Relaxed point defects in CoPSe (Pbca)

Each is one defect in a periodic cell, named by the atoms that it adds and removes. Nearby atoms may have rearranged, and its site needn't be the most stable one. Unless it was free, the lattice is the bulk crystal's, which may come from another functional.

One interstitial P atom (Co32P33Se32, charge +5), loosely relaxed in r2SCAN:
97
Lattice="0 11.319 0 11.1524 5.6595 0 0 5.6595 -11.1916" pbc="T T T"
P 2.085 7.448 -10.505
P 0.702 10.27 -10.493
P 6.288 10.282 -10.494
P 2.088 13.105 -10.492
P 7.661 13.108 -10.492
P 0.699 15.907 -10.508
P 6.283 15.929 -10.486
P 7.657 18.764 -10.475
Co 0.074 6.649 -9.876
Co 2.717 9.49 -9.912
Co 8.283 9.479 -9.872
Co 0.081 12.299 -9.866
Co 5.654 12.312 -9.878
Co 2.712 15.137 -9.873
Co 8.293 15.137 -9.865
Co 5.657 17.97 -9.864
Se 4.927 8.865 -9.257
Se 3.46 11.698 -9.267
Se 3.469 17.346 -9.266
Se 9.008 11.689 -9.238
Se 4.907 14.521 -9.248
Se 10.499 14.508 -9.234
Se 9.03 17.343 -9.245
Se 10.48 20.165 -9.247
Se 0.696 5.851 -7.793
Se 2.286 8.987 -7.692
Se 7.702 8.865 -7.593
Se 0.663 11.69 -7.582
Se 6.202 11.685 -7.605
Se 2.136 14.488 -7.599
Se 7.646 14.545 -7.645
Se 6.235 17.356 -7.597
Co 2.858 6.664 -6.965
Co 11.077 9.458 -6.963
Co 2.862 12.311 -6.952
Co 8.359 12.31 -6.969
Co 5.489 15.149 -6.962
Co 8.441 17.974 -6.959
Co 5.506 9.487 -6.95
Co 11.145 15.078 -6.916
P 9.062 10.264 -6.35
P 0.858 7.486 -6.312
P 4.902 7.454 -6.328
P 3.562 10.338 -6.285
P 4.859 13.116 -6.341
P 3.497 15.894 -6.342
P 8.998 15.929 -6.326
P 10.436 18.758 -6.331
P 9.872 13.407 -6.072
P 0.702 3.824 -4.887
P 7.651 6.685 -4.879
P 6.289 9.498 -4.88
P 2.079 12.346 -4.879
P 7.574 12.281 -4.866
P 6.263 15.164 -4.887
P 0.75 9.604 -4.792
P 2.234 6.61 -4.733
Co 2.732 4.593 -4.259
Co 0.1 7.476 -4.274
Co 5.654 7.466 -4.265
Co 8.293 10.297 -4.274
Co 0.067 13.121 -4.27
Co 5.635 13.129 -4.268
Co 8.273 15.958 -4.261
Co 2.734 10.316 -4.243
Se 4.925 5.24 -3.621
Se 3.494 8.123 -3.589
Se 9.023 8.084 -3.637
Se 4.927 10.921 -3.618
Se 10.491 10.899 -3.631
Se 3.451 13.731 -3.628
Se 8.966 13.754 -3.611
Se 10.456 16.598 -3.613
Se 0.669 2.412 -1.993
Se 2.128 5.237 -1.97
Se 7.699 5.251 -1.984
Se 0.667 8.073 -1.981
Se 6.253 8.077 -1.987
Se 2.134 10.915 -1.979
Se 7.707 10.907 -1.968
Se 6.254 13.735 -1.989
Co 5.508 4.629 -1.365
Co 2.869 7.459 -1.366
Co 8.448 7.456 -1.362
Co 5.508 10.289 -1.357
Co 11.078 10.284 -1.36
Co 2.879 13.118 -1.363
Co 11.073 15.949 -1.372
Co 8.453 13.104 -1.345
P 3.523 3.829 -0.768
P 10.448 6.668 -0.752
P 4.879 6.671 -0.749
P 3.5 9.496 -0.74
P 9.072 9.483 -0.743
P 4.886 12.321 -0.744
P 10.452 12.311 -0.735
P 9.066 15.152 -0.747

One interstitial P atom (Co32P33Se32, charge -1), loosely relaxed in r2SCAN:
97
Lattice="0 11.319 0 11.1524 5.6595 0 0 5.6595 -11.1916" pbc="T T T"
P 2.001 7.556 -10.54
P 6.268 10.292 -10.461
P 7.633 13.127 -10.451
P 2.097 13.151 -10.458
P 0.706 15.943 -10.454
P 6.285 15.956 -10.47
P 7.658 18.781 -10.462
P 0.766 10.384 -10.423
Co 0.008 6.601 -9.755
Co 2.723 9.55 -9.831
Co 8.271 9.497 -9.843
Co 5.645 12.333 -9.843
Co 0.081 12.363 -9.837
Co 2.714 15.181 -9.84
Co 8.284 15.159 -9.825
Co 5.661 17.984 -9.841
Se 4.905 8.886 -9.209
Se 3.458 11.731 -9.208
Se 8.981 11.702 -9.169
Se 4.909 14.559 -9.214
Se 3.454 17.385 -9.215
Se 9.028 17.379 -9.213
Se 10.479 20.218 -9.208
Se 10.45 14.59 -9.089
Se 2.126 8.895 -7.569
Se 7.699 8.885 -7.566
Se 0.67 11.718 -7.568
Se 6.242 11.713 -7.567
Se 7.699 14.544 -7.554
Se 2.129 14.555 -7.57
Se 6.242 17.37 -7.566
Se 0.67 6.045 -7.539
Co 2.871 6.676 -6.942
Co 5.505 9.499 -6.934
Co 11.074 9.507 -6.938
Co 2.875 12.332 -6.947
Co 8.434 12.325 -6.916
Co 5.505 15.157 -6.938
Co 11.086 15.175 -6.901
Co 8.436 17.986 -6.945
P 10.431 18.784 -6.353
P 4.874 7.467 -6.322
P 3.499 10.295 -6.315
P 9.075 10.289 -6.313
P 4.876 13.125 -6.323
P 10.444 13.125 -6.3
P 3.509 15.964 -6.338
P 9.076 15.961 -6.311
P 0.72 3.863 -4.898
P 2.089 6.7 -4.87
P 7.662 6.683 -4.87
P 6.292 9.51 -4.866
P 2.095 12.341 -4.894
P 7.668 12.333 -4.853
P 6.295 15.165 -4.876
P 0.717 9.52 -4.845
Co 2.736 4.67 -4.279
Co 5.655 7.481 -4.255
Co 0.063 13.116 -4.321
Co 5.677 13.128 -4.266
Co 8.29 15.959 -4.252
Co 0.084 7.479 -4.246
Co 2.72 10.317 -4.242
Co 8.298 10.3 -4.237
Se 3.523 13.76 -3.662
Se 4.922 5.27 -3.622
Se 3.457 8.1 -3.614
Se 9.04 8.072 -3.601
Se 4.921 10.926 -3.621
Se 10.499 10.938 -3.626
Se 9.036 13.745 -3.612
Se 10.488 16.578 -3.607
Se 0.959 2.622 -2.385
Se 7.668 5.221 -1.998
Se 2.166 5.334 -1.982
Se 0.683 8.09 -1.975
Se 6.226 8.09 -1.986
Se 7.71 10.905 -1.964
Se 2.116 10.961 -1.97
Se 6.253 13.732 -1.979
Co 2.936 13.143 -1.378
Co 5.499 4.645 -1.338
Co 8.346 7.4 -1.348
Co 2.886 7.496 -1.327
Co 5.504 10.312 -1.343
Co 11.094 10.377 -1.349
Co 8.438 13.117 -1.337
Co 11.073 15.915 -1.341
P 3.501 3.87 -0.726
P 4.87 6.685 -0.722
P 9.122 9.407 -0.685
P 3.488 9.537 -0.724
P 4.889 12.336 -0.715
P 10.444 12.368 -0.712
P 9.045 15.136 -0.724
P 10.195 6.431 -0.639
P 0.026 2.595 -0.313

One interstitial P atom (Co32P33Se32, charge +2, atomic moments summing to 0.9 μB), loosely relaxed in r2SCAN:
97
Lattice="0 11.319 0 11.1524 5.6595 0 0 5.6595 -11.1916" pbc="T T T"
P 2.116 7.545 -10.503
P 6.277 10.298 -10.467
P 7.629 13.134 -10.464
P 2.104 13.15 -10.454
P 0.726 15.942 -10.458
P 6.269 15.959 -10.464
P 7.653 18.79 -10.469
P 0.837 10.442 -10.402
Co 8.281 9.504 -9.854
Co 0.052 6.65 -9.824
Co 2.762 9.556 -9.816
Co 5.65 12.337 -9.847
Co 0.07 12.366 -9.843
Co 2.719 15.18 -9.841
Co 8.27 15.167 -9.836
Co 5.654 17.993 -9.846
Se 4.924 8.894 -9.203
Se 3.471 11.742 -9.194
Se 8.992 11.713 -9.218
Se 4.909 14.555 -9.209
Se 3.47 17.371 -9.199
Se 9.019 17.394 -9.213
Se 10.478 20.225 -9.211
Se 10.414 14.613 -9.073
Se 0.666 6.05 -7.568
Se 2.14 8.896 -7.56
Se 7.701 8.889 -7.572
Se 0.671 11.722 -7.553
Se 6.245 11.714 -7.57
Se 2.133 14.552 -7.566
Se 7.692 14.552 -7.557
Se 6.242 17.375 -7.566
Co 2.868 6.671 -6.95
Co 5.506 9.5 -6.937
Co 11.074 9.509 -6.95
Co 2.871 12.332 -6.94
Co 8.442 12.332 -6.937
Co 5.5 15.161 -6.936
Co 11.09 15.171 -6.902
Co 8.438 17.994 -6.948
P 4.872 7.468 -6.324
P 3.507 10.297 -6.312
P 9.067 10.296 -6.327
P 4.877 13.126 -6.324
P 10.446 13.123 -6.309
P 3.503 15.96 -6.328
P 9.069 15.964 -6.314
P 10.432 18.794 -6.349
P 0.709 3.859 -4.893
P 2.089 6.684 -4.87
P 7.648 6.679 -4.881
P 6.284 9.507 -4.872
P 2.09 12.329 -4.885
P 7.661 12.336 -4.872
P 6.285 15.169 -4.874
P 0.721 9.504 -4.848
Co 2.718 4.648 -4.26
Co 5.648 7.476 -4.259
Co 0.057 13.114 -4.295
Co 5.668 13.132 -4.265
Co 8.285 15.962 -4.256
Co 0.082 7.471 -4.246
Co 2.717 10.303 -4.243
Co 8.293 10.303 -4.249
Se 3.491 13.748 -3.658
Se 4.912 5.263 -3.625
Se 3.451 8.088 -3.62
Se 9.018 8.078 -3.629
Se 4.918 10.92 -3.624
Se 10.493 10.924 -3.624
Se 9.027 13.743 -3.627
Se 10.483 16.573 -3.636
Se 0.84 2.42 -2.238
Se 7.675 5.237 -2.002
Se 2.151 5.267 -1.968
Se 0.67 8.078 -1.972
Se 6.217 8.085 -1.991
Se 2.136 10.912 -1.973
Se 7.693 10.923 -1.995
Se 6.252 13.741 -1.987
Co 8.375 7.431 -1.367
Co 2.927 13.132 -1.38
Co 5.502 4.644 -1.343
Co 2.863 7.476 -1.334
Co 5.506 10.301 -1.345
Co 11.098 10.298 -1.328
Co 8.439 13.115 -1.347
Co 11.076 15.948 -1.33
P 3.523 3.851 -0.719
P 10.236 6.527 -0.726
P 4.869 6.681 -0.723
P 3.5 9.511 -0.721
P 9.015 9.471 -0.723
P 4.898 12.335 -0.724
P 10.43 12.352 -0.714
P 9.042 15.144 -0.733
P 0.122 2.721 -0.09

One interstitial P atom (Co32P33Se32, charge +4, atomic moments summing to 0.9 μB), loosely relaxed in r2SCAN:
97
Lattice="0 11.319 0 11.1524 5.6595 0 0 5.6595 -11.1916" pbc="T T T"
P 2.089 7.446 -10.504
P 0.707 10.271 -10.495
P 6.291 10.283 -10.493
P 2.09 13.106 -10.493
P 7.663 13.107 -10.489
P 0.7 15.909 -10.51
P 6.284 15.933 -10.487
P 7.662 18.765 -10.472
Co 0.074 6.651 -9.887
Co 2.723 9.488 -9.912
Co 8.286 9.482 -9.867
Co 0.082 12.3 -9.869
Co 5.653 12.313 -9.877
Co 2.712 15.138 -9.871
Co 8.293 15.141 -9.867
Co 5.659 17.972 -9.861
Se 4.93 8.868 -9.253
Se 3.46 11.697 -9.264
Se 3.475 17.348 -9.256
Se 9.015 11.693 -9.234
Se 4.909 14.525 -9.246
Se 10.502 14.512 -9.239
Se 9.031 17.346 -9.239
Se 10.481 20.165 -9.247
Se 0.72 5.839 -7.806
Se 2.28 8.97 -7.689
Se 7.704 8.864 -7.59
Se 0.669 11.696 -7.586
Se 6.206 11.684 -7.605
Se 2.138 14.485 -7.596
Se 7.65 14.546 -7.647
Se 6.239 17.355 -7.595
Co 2.857 6.667 -6.964
Co 11.074 9.449 -6.963
Co 2.868 12.311 -6.953
Co 8.357 12.304 -6.971
Co 5.49 15.149 -6.961
Co 8.441 17.966 -6.956
Co 0.01 9.452 -6.938
Co 5.509 9.489 -6.947
P 0.785 7.465 -6.329
P 4.903 7.456 -6.328
P 3.558 10.331 -6.294
P 9.065 10.269 -6.348
P 4.866 13.116 -6.34
P 3.497 15.9 -6.345
P 9.024 15.917 -6.322
P 10.432 18.753 -6.328
P 9.829 13.482 -6.059
P 0.702 3.825 -4.89
P 7.655 6.675 -4.879
P 6.292 9.495 -4.88
P 2.08 12.343 -4.881
P 7.586 12.283 -4.864
P 6.273 15.159 -4.888
P 0.748 9.601 -4.801
P 2.208 6.621 -4.749
Co 2.73 4.6 -4.264
Co 0.09 7.482 -4.256
Co 5.655 7.464 -4.263
Co 8.292 10.292 -4.27
Co 0.069 13.122 -4.269
Co 5.638 13.126 -4.265
Co 8.28 15.954 -4.253
Co 2.734 10.314 -4.245
Se 4.924 5.239 -3.627
Se 3.491 8.118 -3.598
Se 9.022 8.079 -3.633
Se 4.927 10.919 -3.62
Se 10.49 10.899 -3.632
Se 3.452 13.732 -3.631
Se 8.975 13.734 -3.573
Se 10.461 16.595 -3.614
Se 0.669 2.412 -1.995
Se 2.128 5.239 -1.976
Se 7.699 5.25 -1.983
Se 0.666 8.073 -1.978
Se 6.252 8.074 -1.987
Se 2.132 10.913 -1.981
Se 7.706 10.902 -1.975
Se 6.25 13.732 -1.986
Co 5.507 4.629 -1.366
Co 2.869 7.46 -1.368
Co 8.448 7.455 -1.36
Co 5.506 10.287 -1.357
Co 11.078 10.284 -1.361
Co 2.879 13.117 -1.365
Co 11.071 15.946 -1.371
Co 8.446 13.102 -1.341
P 3.52 3.829 -0.768
P 10.447 6.667 -0.756
P 4.88 6.669 -0.749
P 3.498 9.496 -0.741
P 9.07 9.486 -0.744
P 4.885 12.321 -0.741
P 10.445 12.311 -0.736
P 9.063 15.149 -0.741

One interstitial Se atom (Co32P32Se33, charge +2), loosely relaxed in r2SCAN:
97
Lattice="0 11.319 0 11.1524 5.6595 0 0 5.6595 -11.1916" pbc="T T T"
P 2.196 7.478 -10.464
P 6.267 10.3 -10.464
P 2.102 13.148 -10.455
P 0.734 15.906 -10.455
P 6.271 15.96 -10.464
P 7.653 18.789 -10.464
P 0.771 10.446 -10.393
P 7.617 13.148 -10.446
Co 0.072 6.583 -9.788
Co 2.739 9.539 -9.824
Co 8.271 9.506 -9.847
Co 5.644 12.337 -9.842
Co 0.075 12.394 -9.827
Co 2.725 15.169 -9.837
Co 8.273 15.18 -9.837
Co 5.66 17.994 -9.841
Se 4.918 8.897 -9.2
Se 3.461 11.73 -9.201
Se 8.99 11.713 -9.189
Se 4.915 14.551 -9.208
Se 3.487 17.359 -9.181
Se 9.021 17.4 -9.208
Se 10.473 20.227 -9.202
Se 10.448 14.653 -9.054
Se 0.674 6.045 -7.552
Se 2.133 8.901 -7.555
Se 7.7 8.892 -7.571
Se 0.671 11.733 -7.553
Se 6.25 11.715 -7.571
Se 2.136 14.551 -7.568
Se 7.699 14.555 -7.558
Se 6.246 17.379 -7.562
Co 2.871 6.673 -6.943
Co 5.506 9.503 -6.936
Co 11.077 9.508 -6.947
Co 2.876 12.333 -6.944
Co 8.45 12.335 -6.932
Co 5.506 15.164 -6.937
Co 11.088 15.189 -6.894
Co 8.439 17.999 -6.944
P 4.876 7.472 -6.32
P 3.506 10.298 -6.312
P 9.07 10.295 -6.324
P 4.885 13.128 -6.331
P 10.449 13.136 -6.308
P 3.507 15.959 -6.327
P 9.072 15.971 -6.311
P 10.433 18.795 -6.344
P 0.709 3.875 -4.904
P 2.091 6.693 -4.869
P 7.658 6.687 -4.872
P 6.287 9.509 -4.872
P 2.103 12.323 -4.892
P 7.667 12.338 -4.874
P 6.292 15.172 -4.878
P 0.724 9.512 -4.845
Co 2.724 4.657 -4.263
Co 0.083 7.476 -4.253
Co 5.652 7.481 -4.257
Co 8.295 10.304 -4.251
Co 0.066 13.106 -4.294
Co 5.681 13.132 -4.272
Co 8.288 15.966 -4.255
Co 2.723 10.307 -4.24
Se 3.523 13.749 -3.673
Se 4.915 5.269 -3.627
Se 3.455 8.093 -3.618
Se 9.033 8.077 -3.604
Se 4.919 10.923 -3.627
Se 10.492 10.94 -3.635
Se 9.031 13.746 -3.628
Se 10.486 16.573 -3.627
Se 0.957 2.523 -2.375
Se 7.651 5.225 -2.015
Se 2.161 5.307 -1.965
Se 0.677 8.079 -1.982
Se 6.209 8.093 -1.993
Se 2.128 10.929 -1.967
Se 7.675 10.937 -2.006
Se 6.252 13.746 -1.991
Co 11.1 10.404 -1.357
Co 2.964 13.133 -1.37
Co 5.492 4.649 -1.341
Co 8.333 7.415 -1.345
Co 2.869 7.486 -1.333
Co 5.502 10.309 -1.346
Co 8.433 13.119 -1.347
Co 11.073 15.91 -1.342
P 3.515 3.862 -0.715
P 4.866 6.686 -0.72
P 3.494 9.521 -0.721
P 8.988 9.527 -0.743
P 4.915 12.336 -0.721
P 10.438 12.383 -0.704
P 9.016 15.129 -0.731
P 10.072 6.286 -0.616
Se 0.012 2.536 -0.275

One interstitial Se atom (Co32P32Se33, charge +4), loosely relaxed in r2SCAN:
97
Lattice="0 11.319 0 11.1524 5.6595 0 0 5.6595 -11.1916" pbc="T T T"
P 2.167 7.474 -10.451
P 2.112 13.138 -10.46
P 0.764 15.9 -10.473
P 6.255 15.977 -10.451
P 7.651 18.783 -10.453
P 6.265 10.299 -10.449
P 0.756 10.372 -10.402
P 7.617 13.183 -10.412
Co 0.082 6.641 -9.839
Co 2.732 9.522 -9.831
Co 8.278 9.507 -9.844
Co 5.654 12.342 -9.841
Co 0.086 12.372 -9.842
Co 2.737 15.17 -9.84
Co 8.269 15.217 -9.829
Co 5.653 18.005 -9.836
Se 4.918 8.896 -9.195
Se 3.467 11.725 -9.205
Se 8.994 11.726 -9.166
Se 4.916 14.556 -9.2
Se 3.476 17.375 -9.195
Se 9.03 17.415 -9.191
Se 10.491 20.226 -9.209
Se 10.48 14.656 -9.065
Se 0.682 6.056 -7.574
Se 2.141 8.903 -7.552
Se 7.709 8.894 -7.566
Se 0.685 11.733 -7.559
Se 6.254 11.718 -7.563
Se 2.148 14.553 -7.568
Se 6.25 17.385 -7.555
Se 7.707 14.564 -7.545
Co 11.09 9.517 -6.959
Co 2.877 6.681 -6.946
Co 5.512 9.507 -6.934
Co 2.886 12.336 -6.946
Co 8.458 12.345 -6.927
Co 5.516 15.169 -6.935
Co 11.097 15.191 -6.901
Co 8.451 18.007 -6.939
P 4.881 7.479 -6.312
P 3.513 10.301 -6.314
P 9.087 10.302 -6.339
P 4.886 13.136 -6.331
P 10.459 13.142 -6.315
P 3.513 15.964 -6.328
P 9.09 15.98 -6.31
P 10.454 18.801 -6.344
P 0.721 3.881 -4.906
P 2.104 6.691 -4.872
P 7.671 6.692 -4.867
P 0.734 9.512 -4.853
P 6.29 9.516 -4.874
P 2.106 12.325 -4.898
P 7.66 12.36 -4.876
P 6.297 15.185 -4.872
Co 2.731 4.661 -4.261
Co 0.097 7.472 -4.261
Co 8.297 10.323 -4.267
Co 0.09 13.126 -4.288
Co 5.676 13.147 -4.264
Co 5.675 7.484 -4.246
Co 2.728 10.307 -4.244
Co 8.303 15.978 -4.248
Se 3.499 13.755 -3.665
Se 4.922 5.28 -3.625
Se 3.472 8.097 -3.617
Se 9.047 8.103 -3.635
Se 4.914 10.927 -3.632
Se 10.502 10.943 -3.641
Se 9.044 13.75 -3.639
Se 10.507 16.575 -3.624
Se 0.932 2.497 -2.299
Se 7.626 10.99 -2.063
Se 7.672 5.217 -2.03
Se 2.168 5.297 -1.959
Se 0.704 8.037 -2.009
Se 6.257 8.09 -1.967
Se 2.132 10.916 -1.97
Se 6.246 13.756 -1.985
Co 11.102 15.823 -1.368
Co 5.512 4.662 -1.337
Co 2.891 7.478 -1.336
Co 8.46 7.485 -1.296
Co 5.506 10.318 -1.343
Co 11.101 10.368 -1.348
Co 2.914 13.13 -1.347
Co 8.431 13.104 -1.349
P 3.516 3.864 -0.711
P 4.879 6.692 -0.711
P 3.506 9.517 -0.721
P 8.918 9.729 -0.722
P 4.892 12.35 -0.713
P 10.458 12.369 -0.711
P 9.005 15.085 -0.73
P 9.972 5.947 -0.476
Se 10.667 8.085 -0.472

One interstitial Se atom (Co32P32Se33, charge -2), loosely relaxed in r2SCAN:
97
Lattice="0 11.319 0 11.1524 5.6595 0 0 5.6595 -11.1916" pbc="T T T"
Se 4.678 18.901 -11.085
P 2.08 7.465 -10.454
P 0.681 10.307 -10.459
P 2.068 13.143 -10.461
P 0.694 15.959 -10.451
P 6.269 10.316 -10.436
P 7.66 13.134 -10.445
P 6.274 16.004 -10.434
P 7.649 18.771 -10.409
Co 0.069 6.671 -9.831
Co 2.666 9.538 -9.828
Co 8.273 9.503 -9.83
Co 0.074 12.335 -9.837
Co 5.652 12.348 -9.845
Co 2.688 15.165 -9.834
Co 8.278 15.169 -9.836
Co 5.768 17.936 -9.508
Se 3.433 11.735 -9.214
Se 9.028 11.716 -9.199
Se 10.479 14.545 -9.199
Se 4.906 14.557 -9.216
Se 9.039 17.379 -9.19
Se 10.475 20.209 -9.202
Se 3.418 17.334 -9.068
Se 4.898 9.033 -8.967
Se 0.664 6.059 -7.557
Se 2.103 8.885 -7.557
Se 0.654 11.712 -7.571
Se 6.255 11.726 -7.578
Se 2.112 14.541 -7.568
Se 7.697 14.548 -7.564
Se 7.709 8.89 -7.54
Se 6.283 17.329 -7.408
Co 2.843 12.324 -6.959
Co 2.846 6.67 -6.891
Co 5.528 9.525 -6.866
Co 11.073 9.503 -6.931
Co 8.451 12.335 -6.936
Co 5.49 15.163 -6.915
Co 11.065 15.163 -6.918
Co 8.456 17.99 -6.886
P 4.844 13.122 -6.388
P 4.856 7.471 -6.262
P 3.483 10.301 -6.318
P 9.081 10.301 -6.312
P 10.44 13.13 -6.305
P 3.486 15.951 -6.314
P 9.076 15.95 -6.302
P 10.445 18.791 -6.315
P 0.692 3.866 -4.868
P 0.696 9.517 -4.859
P 6.347 9.459 -4.857
P 7.67 12.341 -4.888
P 2.056 12.355 -4.892
P 6.284 15.183 -4.879
P 2.069 6.717 -4.839
P 7.668 6.688 -4.827
Co 5.666 13.143 -4.39
Co 2.684 4.67 -4.269
Co 2.691 10.316 -4.263
Co 0.056 13.148 -4.261
Co 0.069 7.49 -4.239
Co 5.666 7.468 -4.22
Co 8.303 10.302 -4.244
Co 8.281 15.969 -4.244
Se 4.905 10.911 -3.754
Se 3.417 13.818 -3.714
Se 4.89 5.278 -3.61
Se 3.453 8.108 -3.585
Se 9.035 8.094 -3.586
Se 10.47 10.943 -3.611
Se 9.041 13.75 -3.612
Se 10.471 16.595 -3.602
Se 6.34 13.793 -2.224
Se 0.609 2.463 -1.999
Se 2.074 5.317 -2.001
Se 7.687 5.261 -1.959
Se 0.653 8.108 -1.964
Se 6.262 8.052 -1.952
Se 2.077 10.919 -2.003
Se 7.698 10.909 -1.988
P 4.785 12.132 -1.671
Co 2.739 13.158 -1.482
Co 5.547 10.201 -1.358
Co 5.466 4.672 -1.334
Co 2.852 7.496 -1.327
Co 8.448 7.463 -1.311
Co 11.047 10.318 -1.332
Co 8.435 13.112 -1.319
Co 11.053 15.964 -1.324
P 3.425 3.917 -0.759
P 4.855 6.688 -0.707
P 10.444 6.684 -0.704
P 3.496 9.523 -0.71
P 9.055 9.507 -0.708
P 10.436 12.348 -0.705
P 9.047 15.156 -0.706

One interstitial Se atom (Co32P32Se33, charge +3, atomic moments summing to 0.9 μB), loosely relaxed in r2SCAN:
97
Lattice="0 11.319 0 11.1524 5.6595 0 0 5.6595 -11.1916" pbc="T T T"
P 2.168 7.476 -10.453
P 6.271 10.301 -10.453
P 2.113 13.143 -10.462
P 0.753 15.907 -10.475
P 6.262 15.977 -10.452
P 7.653 18.783 -10.456
P 0.741 10.373 -10.423
P 7.621 13.184 -10.411
Co 0.081 6.651 -9.813
Co 2.728 9.522 -9.837
Co 8.282 9.504 -9.84
Co 5.656 12.345 -9.838
Co 0.09 12.376 -9.841
Co 2.734 15.173 -9.841
Co 8.275 15.216 -9.83
Co 5.656 18.005 -9.835
Se 4.917 8.901 -9.198
Se 3.466 11.726 -9.209
Se 4.915 14.558 -9.202
Se 3.476 17.376 -9.196
Se 9.033 17.416 -9.193
Se 10.491 20.228 -9.207
Se 8.992 11.739 -9.141
Se 10.485 14.652 -9.078
Se 0.679 6.057 -7.57
Se 2.139 8.906 -7.556
Se 7.708 8.898 -7.566
Se 0.683 11.736 -7.566
Se 6.251 11.722 -7.561
Se 2.145 14.556 -7.569
Se 7.707 14.568 -7.552
Se 6.25 17.386 -7.556
Co 11.087 9.518 -6.956
Co 2.875 6.682 -6.947
Co 5.51 9.509 -6.933
Co 2.884 12.337 -6.948
Co 8.45 12.352 -6.928
Co 5.513 15.17 -6.937
Co 11.095 15.193 -6.906
Co 8.451 18.009 -6.938
P 4.88 7.48 -6.313
P 3.511 10.304 -6.315
P 9.082 10.306 -6.33
P 4.885 13.137 -6.326
P 10.452 13.148 -6.317
P 3.511 15.965 -6.327
P 9.087 15.98 -6.312
P 10.455 18.799 -6.342
P 0.718 3.879 -4.903
P 2.102 6.692 -4.872
P 7.672 6.692 -4.866
P 0.733 9.515 -4.857
P 6.292 9.517 -4.872
P 2.107 12.327 -4.897
P 7.663 12.356 -4.874
P 6.297 15.181 -4.873
Co 2.73 4.66 -4.259
Co 0.096 7.474 -4.265
Co 8.299 10.318 -4.262
Co 0.091 13.12 -4.288
Co 5.675 13.145 -4.26
Co 5.673 7.485 -4.247
Co 2.728 10.311 -4.243
Co 8.304 15.975 -4.249
Se 3.501 13.754 -3.66
Se 4.923 5.276 -3.625
Se 3.471 8.098 -3.618
Se 9.048 8.102 -3.63
Se 4.916 10.928 -3.628
Se 10.502 10.946 -3.641
Se 9.042 13.748 -3.634
Se 10.509 16.574 -3.619
Se 0.937 2.528 -2.306
Se 7.675 5.218 -2.028
Se 2.17 5.305 -1.963
Se 0.707 8.041 -2.013
Se 6.256 8.093 -1.965
Se 2.13 10.923 -1.966
Se 7.635 10.974 -2.048
Se 6.244 13.753 -1.983
Co 8.427 13.099 -1.351
Co 11.105 15.812 -1.376
Co 5.511 4.659 -1.338
Co 2.896 7.48 -1.337
Co 8.45 7.503 -1.302
Co 5.506 10.315 -1.34
Co 11.095 10.402 -1.35
Co 2.921 13.131 -1.347
P 3.513 3.865 -0.715
P 4.884 6.689 -0.711
P 3.503 9.518 -0.723
P 8.96 9.72 -0.722
P 4.894 12.346 -0.712
P 10.458 12.38 -0.713
P 9.013 15.067 -0.735
P 9.935 5.91 -0.462
Se 10.682 7.986 -0.487

One interstitial Se atom (Co32P32Se33, charge +1, atomic moments summing to 0.9 μB), loosely relaxed in r2SCAN:
97
Lattice="0 11.319 0 11.1524 5.6595 0 0 5.6595 -11.1916" pbc="T T T"
P 2.156 7.467 -10.466
P 6.266 10.298 -10.462
P 2.102 13.15 -10.455
P 0.726 15.912 -10.458
P 6.275 15.958 -10.464
P 7.657 18.788 -10.462
P 0.76 10.434 -10.404
P 7.624 13.143 -10.444
Co 0.049 6.575 -9.754
Co 2.73 9.532 -9.83
Co 8.272 9.507 -9.845
Co 5.645 12.335 -9.841
Co 0.078 12.391 -9.827
Co 2.724 15.17 -9.836
Co 8.277 15.177 -9.833
Co 5.666 17.991 -9.839
Se 4.913 8.893 -9.203
Se 3.459 11.725 -9.207
Se 8.985 11.714 -9.163
Se 4.915 14.55 -9.209
Se 3.486 17.361 -9.187
Se 9.025 17.396 -9.209
Se 10.476 20.226 -9.206
Se 10.451 14.637 -9.065
Se 2.129 8.898 -7.558
Se 7.7 8.891 -7.571
Se 0.672 11.73 -7.562
Se 6.245 11.714 -7.568
Se 2.133 14.552 -7.569
Se 7.7 14.554 -7.556
Se 6.247 17.375 -7.561
Se 0.673 6.045 -7.537
Co 2.873 6.674 -6.939
Co 5.507 9.501 -6.935
Co 11.073 9.511 -6.945
Co 2.878 12.332 -6.948
Co 8.439 12.335 -6.923
Co 5.506 15.162 -6.937
Co 11.086 15.185 -6.897
Co 8.437 17.996 -6.945
P 10.431 18.791 -6.354
P 4.877 7.47 -6.319
P 3.505 10.296 -6.316
P 9.07 10.295 -6.319
P 4.883 13.127 -6.328
P 10.444 13.135 -6.304
P 3.507 15.959 -6.328
P 9.074 15.97 -6.31
P 0.71 3.874 -4.909
P 2.09 6.697 -4.868
P 7.662 6.688 -4.87
P 6.289 9.51 -4.869
P 2.102 12.328 -4.899
P 7.667 12.339 -4.864
P 6.293 15.17 -4.876
P 0.72 9.517 -4.846
Co 2.728 4.662 -4.268
Co 0.083 7.479 -4.251
Co 5.654 7.481 -4.255
Co 0.067 13.111 -4.317
Co 5.68 13.131 -4.268
Co 8.288 15.965 -4.252
Co 2.723 10.311 -4.245
Co 8.295 10.305 -4.245
Se 3.529 13.75 -3.67
Se 4.916 5.269 -3.625
Se 3.456 8.097 -3.615
Se 9.04 8.076 -3.602
Se 4.92 10.924 -3.624
Se 10.493 10.944 -3.635
Se 9.033 13.748 -3.621
Se 10.489 16.577 -3.619
Se 0.989 2.597 -2.432
Se 7.654 5.224 -2.01
Se 2.161 5.325 -1.966
Se 0.681 8.081 -1.983
Se 6.214 8.092 -1.99
Se 2.125 10.944 -1.971
Se 7.678 10.933 -1.993
Se 6.249 13.743 -1.984
Co 11.087 10.419 -1.355
Co 2.958 13.13 -1.369
Co 11.08 15.896 -1.352
Co 5.493 4.649 -1.34
Co 8.334 7.413 -1.345
Co 2.876 7.491 -1.329
Co 5.501 10.31 -1.342
Co 8.433 13.122 -1.343
P 3.506 3.864 -0.72
P 4.868 6.687 -0.718
P 3.49 9.528 -0.722
P 9.012 9.515 -0.735
P 4.907 12.336 -0.716
P 10.439 12.39 -0.705
P 9.028 15.129 -0.729
P 10.093 6.281 -0.61
Se 0.009 2.506 -0.322
